Relaxed structures from a DFT study of SiFCH3 adsorbed on Si-terminated NbSi2(10-12)

They can include metastable forms and reference structures, such as a clean host or a free molecule. Learned potentials proposed many of the starting structures, and made any amorphous part.

A slab (CFH3Nb27Si61), relaxed in rev-vdW-DF2 with the first 45 atoms held:
93
Lattice="14.3393 0 0 -4.658 10.7008 0 0 0 25" pbc="T T F"
Si 10.837 1.617 6
Si 6.56 2.243 6.037
Si -0.275 5.184 6
Si 9.787 5.81 6.037
Si 2.952 8.751 6
Si -1.325 9.377 6.037
Si 13.782 0.504 6.487
Si 2.67 4.071 6.487
Si 5.897 7.638 6.487
Nb 8.364 0.541 6.881
Si 4.105 1.081 6.863
Nb 11.592 4.108 6.881
Si 7.332 4.648 6.863
Nb 0.479 7.674 6.881
Si 10.559 8.215 6.863
Nb 0.284 2.986 7.313
Nb 3.511 6.553 7.313
Nb 6.738 10.12 7.313
Nb 1.702 0.082 7.744
Nb 4.929 3.648 7.744
Nb 8.156 7.215 7.744
Si 9.119 3.031 7.763
Si -1.993 6.598 7.763
Si 1.234 10.165 7.763
Si 12.238 1.901 8.138
Si 1.126 5.468 8.138
Si 4.353 9.035 8.138
Si 6.803 2.023 8.588
Si 2.526 2.649 8.626
Si 10.03 5.59 8.588
Si 5.753 6.216 8.626
Si -1.082 9.157 8.588
Si 8.981 9.783 8.626
Si 9.748 0.911 9.076
Si -1.364 4.478 9.076
Si 1.863 8.045 9.076
Nb 4.331 0.947 9.47
Si 0.071 1.487 9.451
Nb 7.558 4.514 9.47
Si 3.298 5.054 9.451
Nb 10.785 8.081 9.47
Si 6.525 8.621 9.451
Nb 10.589 3.393 9.901
Nb -0.523 6.96 9.901
Nb 2.704 10.526 9.901
Nb 12.012 0.489 10.307
Si 5.084 3.429 10.324
Nb 0.894 4.056 10.306
Si 8.299 6.994 10.33
Nb 4.119 7.628 10.31
Si -2.794 10.571 10.319
Si 8.22 2.304 10.71
Si 11.459 5.866 10.708
Si 0.33 9.436 10.714
Si 12.83 3.064 11.175
Si 5.954 5.998 11.245
Si 1.722 6.635 11.18
Si 4.945 10.208 11.183
Si 2.729 2.432 11.256
Si 9.197 9.552 11.273
Si 5.707 1.335 11.711
Si 8.935 4.892 11.7
Si -2.215 8.471 11.766
Nb 0.303 1.395 12.037
Nb 3.538 4.953 12.037
Nb 6.753 8.525 12.032
Si 10.458 1.892 12.205
Si -0.62 5.446 12.186
Si 2.58 9.031 12.212
Nb 3.363 0.205 12.413
Nb 6.589 3.78 12.416
Nb 9.819 7.31 12.441
Si 12.27 0.229 12.939
Nb 7.963 0.891 12.866
Si 1.169 3.794 12.946
Nb 11.192 4.444 12.867
Nb 0.074 8.017 12.871
Si 4.388 7.355 12.95
Si 4.194 2.638 13.216
Si 7.422 6.213 13.222
Si -3.707 9.877 13.263
Si 12.805 2.599 13.577
Si 8.925 3.287 13.601
Si 1.7 6.172 13.579
Si -2.138 6.782 13.584
Si 4.897 9.719 13.576
Si 1.037 10.426 13.591
Si 9.714 8.217 14.882
H 7.407 9.021 15.448
F -3.431 7.958 15.973
C 8.328 8.806 16.004
H 8.637 9.704 16.56
H 8.123 8.007 16.735

A slab (CFH3Nb27Si61), relaxed in rev-vdW-DF2 with the first 45 atoms held:
93
Lattice="14.3393 0 0 -4.658 10.7008 0 0 0 25" pbc="T T F"
Si 10.837 1.617 6
Si 6.56 2.243 6.037
Si -0.275 5.184 6
Si 9.787 5.81 6.037
Si 2.952 8.751 6
Si -1.325 9.377 6.037
Si 13.782 0.504 6.487
Si 2.67 4.071 6.487
Si 5.897 7.638 6.487
Nb 8.364 0.541 6.881
Si 4.105 1.081 6.863
Nb 11.592 4.108 6.881
Si 7.332 4.648 6.863
Nb 0.479 7.674 6.881
Si 10.559 8.215 6.863
Nb 0.284 2.986 7.313
Nb 3.511 6.553 7.313
Nb 6.738 10.12 7.313
Nb 1.702 0.082 7.744
Nb 4.929 3.648 7.744
Nb 8.156 7.215 7.744
Si 9.119 3.031 7.763
Si -1.993 6.598 7.763
Si 1.234 10.165 7.763
Si 12.238 1.901 8.138
Si 1.126 5.468 8.138
Si 4.353 9.035 8.138
Si 6.803 2.023 8.588
Si 2.526 2.649 8.626
Si 10.03 5.59 8.588
Si 5.753 6.216 8.626
Si -1.082 9.157 8.588
Si 8.981 9.783 8.626
Si 9.748 0.911 9.076
Si -1.364 4.478 9.076
Si 1.863 8.045 9.076
Nb 4.331 0.947 9.47
Si 0.071 1.487 9.451
Nb 7.558 4.514 9.47
Si 3.298 5.054 9.451
Nb 10.785 8.081 9.47
Si 6.525 8.621 9.451
Nb 10.589 3.393 9.901
Nb -0.523 6.96 9.901
Nb 2.704 10.526 9.901
Nb 12.006 0.495 10.307
Si 5.086 3.428 10.32
Nb 0.892 4.062 10.312
Si 8.317 6.996 10.321
Nb 4.124 7.63 10.315
Si -2.806 10.556 10.319
Si 8.221 2.321 10.702
Si 11.445 5.872 10.711
Si 0.328 9.421 10.703
Si 4.961 10.197 11.14
Si 2.722 2.433 11.238
Si 12.836 3.07 11.182
Si 1.722 6.636 11.184
Si 5.95 6.004 11.263
Si 9.18 9.567 11.259
Si 5.726 1.321 11.708
Si 8.938 4.903 11.704
Si -2.18 8.463 11.715
Nb 0.312 1.386 12.037
Nb 3.536 4.952 12.036
Nb 6.764 8.512 12.04
Si 10.464 1.904 12.197
Si -0.653 5.46 12.213
Si 2.561 9.04 12.21
Nb 3.351 0.213 12.399
Nb 6.587 3.776 12.399
Nb 9.814 7.342 12.408
Si 12.269 0.239 12.938
Nb 7.996 0.902 12.882
Nb 11.186 4.448 12.869
Nb 0.078 8.01 12.867
Si 1.16 3.782 12.953
Si 4.353 7.355 12.959
Si 4.179 2.656 13.188
Si 7.434 6.197 13.21
Si -3.683 9.778 13.209
Si 4.938 9.718 13.506
Si 12.816 2.608 13.582
Si 8.925 3.306 13.61
Si 1.667 6.135 13.578
Si -2.2 6.855 13.598
Si 0.944 10.386 13.597
Si 7.205 0.665 15.295
F 6.5 1.878 16.114
H 3.019 9.069 16.1
C 2.829 10.038 16.585
H 3.707 10.297 17.198
H 1.958 9.944 17.251

A slab (CFH3Nb27Si61), relaxed in rev-vdW-DF2 with the first 45 atoms held:
93
Lattice="14.3393 0 0 -4.658 10.7008 0 0 0 25" pbc="T T F"
Si 10.837 1.617 6
Si 6.56 2.243 6.037
Si -0.275 5.184 6
Si 9.787 5.81 6.037
Si 2.952 8.751 6
Si -1.325 9.377 6.037
Si 13.782 0.504 6.487
Si 2.67 4.071 6.487
Si 5.897 7.638 6.487
Nb 8.364 0.541 6.881
Si 4.105 1.081 6.863
Nb 11.592 4.108 6.881
Si 7.332 4.648 6.863
Nb 0.479 7.674 6.881
Si 10.559 8.215 6.863
Nb 0.284 2.986 7.313
Nb 3.511 6.553 7.313
Nb 6.738 10.12 7.313
Nb 1.702 0.082 7.744
Nb 4.929 3.648 7.744
Nb 8.156 7.215 7.744
Si 9.119 3.031 7.763
Si -1.993 6.598 7.763
Si 1.234 10.165 7.763
Si 12.238 1.901 8.138
Si 1.126 5.468 8.138
Si 4.353 9.035 8.138
Si 6.803 2.023 8.588
Si 2.526 2.649 8.626
Si 10.03 5.59 8.588
Si 5.753 6.216 8.626
Si -1.082 9.157 8.588
Si 8.981 9.783 8.626
Si 9.748 0.911 9.076
Si -1.364 4.478 9.076
Si 1.863 8.045 9.076
Nb 4.331 0.947 9.47
Si 0.071 1.487 9.451
Nb 7.558 4.514 9.47
Si 3.298 5.054 9.451
Nb 10.785 8.081 9.47
Si 6.525 8.621 9.451
Nb 10.589 3.393 9.901
Nb -0.523 6.96 9.901
Nb 2.704 10.526 9.901
Nb 12.009 0.484 10.311
Si 5.077 3.422 10.32
Nb 0.891 4.057 10.303
Nb 4.112 7.619 10.312
Si -2.787 10.562 10.317
Si 8.319 7 10.375
Si 8.232 2.302 10.708
Si 11.461 5.867 10.709
Si 0.332 9.44 10.709
Si 6.024 6 11.108
Si 12.832 3.056 11.171
Si 1.726 6.617 11.17
Si 9.23 9.555 11.172
Si 4.959 10.193 11.2
Si 2.728 2.438 11.257
Si 5.706 1.322 11.708
Si 8.93 4.89 11.694
Si -2.19 8.452 11.744
Nb 0.308 1.379 12.044
Nb 3.571 4.958 12.065
Nb 6.76 8.487 12.127
Si 10.453 1.888 12.226
Si -0.631 5.451 12.194
Si 2.548 9.064 12.184
Nb 3.35 0.205 12.412
Nb 6.571 3.755 12.407
Nb 9.864 7.354 12.437
Si 12.293 0.285 12.906
Nb 7.967 0.885 12.86
Si 1.185 3.82 12.94
Nb 11.201 4.458 12.861
Si 4.332 7.39 12.945
Nb 0.09 8.022 12.861
Si 4.196 2.602 13.22
Si -3.767 9.796 13.229
Si 6.401 6.097 13.45
Si 12.869 2.67 13.585
Si 8.932 3.278 13.606
Si 1.756 6.226 13.575
Si -2.116 6.81 13.611
Si 4.845 9.708 13.622
Si 1.023 10.428 13.602
Si 8.338 8.572 14.219
F 9.027 7.014 14.621
C 8.158 9.241 15.966
H 7.834 10.29 15.974
H 7.404 8.634 16.492
H 9.113 9.146 16.502

A slab (CFH3Nb27Si61), relaxed in rev-vdW-DF2 with the first 45 atoms held:
93
Lattice="14.3393 0 0 -4.658 10.7008 0 0 0 25" pbc="T T F"
Si 10.837 1.617 6
Si 6.56 2.243 6.037
Si -0.275 5.184 6
Si 9.787 5.81 6.037
Si 2.952 8.751 6
Si -1.325 9.377 6.037
Si 13.782 0.504 6.487
Si 2.67 4.071 6.487
Si 5.897 7.638 6.487
Nb 8.364 0.541 6.881
Si 4.105 1.081 6.863
Nb 11.592 4.108 6.881
Si 7.332 4.648 6.863
Nb 0.479 7.674 6.881
Si 10.559 8.215 6.863
Nb 0.284 2.986 7.313
Nb 3.511 6.553 7.313
Nb 6.738 10.12 7.313
Nb 1.702 0.082 7.744
Nb 4.929 3.648 7.744
Nb 8.156 7.215 7.744
Si 9.119 3.031 7.763
Si -1.993 6.598 7.763
Si 1.234 10.165 7.763
Si 12.238 1.901 8.138
Si 1.126 5.468 8.138
Si 4.353 9.035 8.138
Si 6.803 2.023 8.588
Si 2.526 2.649 8.626
Si 10.03 5.59 8.588
Si 5.753 6.216 8.626
Si -1.082 9.157 8.588
Si 8.981 9.783 8.626
Si 9.748 0.911 9.076
Si -1.364 4.478 9.076
Si 1.863 8.045 9.076
Nb 4.331 0.947 9.47
Si 0.071 1.487 9.451
Nb 7.558 4.514 9.47
Si 3.298 5.054 9.451
Nb 10.785 8.081 9.47
Si 6.525 8.621 9.451
Nb 10.589 3.393 9.901
Nb -0.523 6.96 9.901
Nb 2.704 10.526 9.901
Nb 12.007 0.495 10.307
Si 5.084 3.428 10.319
Nb 0.892 4.063 10.312
Si 8.318 6.997 10.321
Nb 4.124 7.63 10.314
Si -2.806 10.556 10.32
Si 8.221 2.321 10.702
Si 11.445 5.872 10.712
Si 0.329 9.423 10.704
Si 4.962 10.196 11.14
Si 2.722 2.433 11.239
Si 12.836 3.07 11.183
Si 1.721 6.636 11.184
Si 5.95 6.005 11.262
Si 9.181 9.568 11.26
Si 5.728 1.319 11.706
Si 8.939 4.903 11.703
Si -2.179 8.464 11.715
Nb 0.312 1.386 12.038
Nb 3.535 4.954 12.036
Nb 6.764 8.511 12.04
Si 10.463 1.904 12.198
Si -0.652 5.461 12.214
Si 2.563 9.04 12.213
Nb 3.353 0.214 12.401
Nb 6.587 3.775 12.397
Nb 9.815 7.342 12.408
Si 12.268 0.238 12.939
Nb 7.998 0.896 12.882
Nb 11.185 4.447 12.87
Nb 0.079 8.014 12.869
Si 1.159 3.786 12.953
Si 4.357 7.354 12.957
Si 4.188 2.656 13.181
Si 7.432 6.195 13.211
Si -3.683 9.777 13.21
Si 4.937 9.716 13.509
Si 12.813 2.605 13.583
Si 8.922 3.305 13.612
Si 1.672 6.143 13.579
Si -2.199 6.856 13.598
Si 0.953 10.396 13.6
Si 7.217 0.772 15.299
H 5.966 2.831 15.926
F 2.958 10.227 16.27
C 6.4 1.982 16.471
H 5.616 1.484 17.061
H 7.161 2.367 17.17

A slab (CFH3Nb27Si61), relaxed in rev-vdW-DF2 with the first 45 atoms held:
93
Lattice="14.3393 0 0 -4.658 10.7008 0 0 0 25" pbc="T T F"
Si 10.837 1.617 6
Si 6.56 2.243 6.037
Si -0.275 5.184 6
Si 9.787 5.81 6.037
Si 2.952 8.751 6
Si -1.325 9.377 6.037
Si 13.782 0.504 6.487
Si 2.67 4.071 6.487
Si 5.897 7.638 6.487
Nb 8.364 0.541 6.881
Si 4.105 1.081 6.863
Nb 11.592 4.108 6.881
Si 7.332 4.648 6.863
Nb 0.479 7.674 6.881
Si 10.559 8.215 6.863
Nb 0.284 2.986 7.313
Nb 3.511 6.553 7.313
Nb 6.738 10.12 7.313
Nb 1.702 0.082 7.744
Nb 4.929 3.648 7.744
Nb 8.156 7.215 7.744
Si 9.119 3.031 7.763
Si -1.993 6.598 7.763
Si 1.234 10.165 7.763
Si 12.238 1.901 8.138
Si 1.126 5.468 8.138
Si 4.353 9.035 8.138
Si 6.803 2.023 8.588
Si 2.526 2.649 8.626
Si 10.03 5.59 8.588
Si 5.753 6.216 8.626
Si -1.082 9.157 8.588
Si 8.981 9.783 8.626
Si 9.748 0.911 9.076
Si -1.364 4.478 9.076
Si 1.863 8.045 9.076
Nb 4.331 0.947 9.47
Si 0.071 1.487 9.451
Nb 7.558 4.514 9.47
Si 3.298 5.054 9.451
Nb 10.785 8.081 9.47
Si 6.525 8.621 9.451
Nb 10.589 3.393 9.901
Nb -0.523 6.96 9.901
Nb 2.704 10.526 9.901
Nb 12.005 0.494 10.303
Si 5.09 3.424 10.321
Nb 0.89 4.064 10.309
Si 8.316 6.996 10.324
Nb 4.121 7.624 10.313
Si -2.821 10.553 10.318
Si 8.22 2.313 10.707
Si 11.441 5.875 10.709
Si 0.334 9.418 10.74
Si 2.722 2.434 11.225
Si 12.835 3.065 11.178
Si 1.72 6.64 11.183
Si 4.954 10.198 11.169
Si 5.956 5.998 11.252
Si 9.183 9.57 11.257
Si 5.706 1.319 11.724
Si 8.931 4.902 11.709
Si -2.173 8.466 11.697
Nb 0.306 1.378 12.029
Nb 3.539 4.957 12.039
Nb 6.766 8.517 12.036
Si 10.469 1.893 12.203
Si -0.626 5.437 12.197
Si 2.582 9.023 12.206
Nb 3.347 0.218 12.432
Nb 6.585 3.771 12.412
Nb 9.816 7.348 12.423
Si 12.269 0.217 12.942
Nb 7.99 0.902 12.85
Si 1.184 3.76 12.949
Nb 11.187 4.433 12.853
Nb 0.072 8.004 12.92
Si 4.395 7.371 12.953
Si 4.18 2.665 13.181
Si 7.413 6.209 13.216
Si -3.65 9.78 13.241
Si -2.21 6.777 13.527
Si 12.79 2.577 13.572
Si 8.924 3.295 13.594
Si 1.724 6.164 13.57
Si 4.947 9.752 13.563
Si 1.151 10.445 13.634
Si -0.964 10.304 14.869
F -0.735 8.697 15.31
H 3.531 1.523 16.433
C 3.482 0.431 16.535
H 2.493 0.163 16.94
H 4.25 0.089 17.243
